Relaxed structures: In0.625Ga0.375P/In0.3125Al0.5625Ga0.125As on In0.375Al0.625As(001)

Each layer is strained to the substrate's lattice, and an alloy is one quasirandom cell.

Bulk In0.625Ga0.375P, strained in its (001) plane (In0.625Ga0.375P), relaxed in r2SCAN+rVV10:
{"group": "Pm", "cell": {"a": 8.235, "b": 8.235, "c": 11.212, "beta": 90.0}, "sites": [["Ga", "1a", 0.503, 0, 0.5675], ["Ga", "1a", 0.5057, 0, 0.0572], ["Ga", "1a", 0.9958, 0, 0.5663], ["Ga", "1b", 0.5039, 0.5, 0.569], ["Ga", "2c", 0.7451, 0.2457, 0.8082], ["In", "1a", 0.9962, 0, 0.0568], ["In", "1b", 0.5044, 0.5, 0.058], ["In", "1b", 0.9954, 0.5, 0.0574], ["In", "1b", 0.9954, 0.5, 0.5674], ["In", "2c", 0.2541, 0.2454, 0.808], ["In", "2c", 0.2551, 0.2453, 0.3166], ["In", "2c", 0.7458, 0.2453, 0.3181], ["P", "1a", 0.2493, 0, 0.6731], ["P", "1a", 0.2643, 0, 0.1763], ["P", "1a", 0.7372, 0, 0.182], ["P", "1a", 0.7492, 0, 0.6871], ["P", "1b", 0.2497, 0.5, 0.1871], ["P", "1b", 0.2629, 0.5, 0.6827], ["P", "1b", 0.7363, 0.5, 0.6967], ["P", "1b", 0.7502, 0.5, 0.1928], ["P", "2c", 0.5016, 0.2501, 0.4554], ["P", "2c", 0.512, 0.2368, 0.935], ["P", "2c", 0.9874, 0.2501, 0.9245], ["P", "2c", 0.9994, 0.2364, 0.4455]]}

Bulk In0.3125Al0.5625Ga0.125As, strained in its (001) plane (9 Al, 16 As, 2 Ga and 5 In atoms), relaxed in r2SCAN+rVV10:
32
Lattice="8.235 0 0 0 8.235 0 0 0 11.5226" pbc="T T T"
In 4.112 4.15 0.714
In 0.007 4.154 0.72
In 0.005 8.199 0.726
Al 4.117 8.2 0.718
As 2.158 0.001 2.249
As 6.078 8.121 2.185
As 2.061 4.115 2.339
As 6.176 4.222 2.275
Al 2.074 2.043 3.679
In 6.161 2.035 3.68
Al 2.076 6.192 3.672
Al 6.161 6.192 3.678
As 8.225 6.198 5.042
As 0.095 2.05 5.15
As 4.129 6.178 5.069
As 4.018 2.056 5.176
Al 4.117 4.145 6.479
Ga 8.234 4.153 6.481
Al 4.118 8.206 6.482
Al 8.233 8.212 6.483
As 2.072 4.223 7.838
As 2.059 8.125 7.811
As 6.16 4.12 7.893
As 6.174 8.232 7.869
In 2.079 2.043 9.286
Ga 6.161 2.044 9.286
Al 2.073 6.191 9.287
Al 6.159 6.192 9.285
As 0.008 6.177 10.601
As 8.14 2.058 10.716
As 4.105 6.274 10.69
As 4.215 1.962 10.801

A superlattice of the two layers (13 Al, 24 As, 9 Ga, 26 In and 24 P atoms), relaxed in r2SCAN:
96
Lattice="8.235 0 0 0 8.235 0 0 0 34.11" pbc="T T T"
In 0.03 4.139 0.661
Ga 4.088 4.134 0.681
In 0.034 8.212 0.723
In 4.085 8.213 0.725
P 6.07 4.12 1.991
P 2.168 4.139 2.077
P 6.178 8.233 2.142
P 2.058 8.219 2.233
In 6.138 2.104 3.541
In 6.137 6.13 3.546
In 2.099 2.107 3.612
In 2.099 6.131 3.649
P 8.206 2.174 5.001
P 8.198 6.063 5.014
P 4.151 2.06 5.114
P 4.159 6.175 5.129
Ga 8.186 4.116 6.347
Ga 4.163 0.002 6.386
In 8.186 0.004 6.361
Ga 4.155 4.115 6.364
P 2.052 4.117 7.519
P 2.163 0 7.64
P 6.171 4.116 7.694
P 6.066 0.002 7.815
In 2.089 2.104 9.034
Ga 6.137 2.104 9.035
In 2.088 6.131 9.034
Ga 6.137 6.131 9.036
P 8.124 2.074 10.328
P 8.125 6.161 10.333
P 4.221 2.182 10.437
P 4.22 6.054 10.442
In 4.167 0.003 11.772
In 8.179 0.003 11.777
Ga 4.172 4.115 11.822
In 8.186 4.114 11.833
P 2.177 4.108 13.133
P 2.059 0.011 13.164
P 6.169 0.002 13.295
P 6.058 4.115 13.259
In 2.1 6.177 14.614
In 2.102 2.058 14.653
In 6.131 2.06 14.747
In 6.129 6.175 14.741
P 0.028 2.075 16.112
P 0.041 6.157 16.079
P 4.065 6.278 16.219
P 4.085 1.958 16.252
In 0.046 4.128 17.579
In 4.074 4.13 17.595
In 0.043 8.219 17.55
Al 4.078 8.22 17.585
As 6.09 8.14 18.978
As 2.148 0.003 19.122
As 6.183 4.206 19.083
As 2.055 4.115 19.228
Al 2.072 2.039 20.53
In 6.167 2.029 20.494
Al 2.074 6.198 20.519
Al 6.167 6.198 20.458
As 8.212 6.2 21.844
As 4.148 6.181 21.865
As 0.088 2.052 21.967
As 4.03 2.057 21.989
Al 4.127 4.15 23.268
Ga 8.23 4.159 23.272
Al 4.128 8.205 23.27
Al 8.229 8.211 23.272
As 2.075 4.225 24.607
As 2.062 8.122 24.573
As 6.177 8.233 24.642
As 6.165 4.122 24.672
In 2.079 2.04 26.04
Ga 6.168 2.042 26.042
Al 2.073 6.194 26.04
Al 6.167 6.196 26.04
As 0.011 6.191 27.345
As 4.111 6.277 27.414
As 4.222 1.961 27.533
As 8.142 2.047 27.466
In 4.121 4.155 28.94
In 0.005 4.158 28.957
In 0.007 8.195 29.006
Al 4.128 8.197 28.95
As 6.058 8.108 30.438
As 2.069 4.117 30.538
As 6.175 4.232 30.501
As 2.192 8.232 30.477
In 6.139 2.043 31.89
Al 2.101 2.052 31.866
Al 2.099 6.179 31.869
Al 6.14 6.179 31.925
As 0.017 6.205 33.178
As 0.112 2.029 33.258
As 4.101 6.092 33.305
As 4.008 2.14 33.382
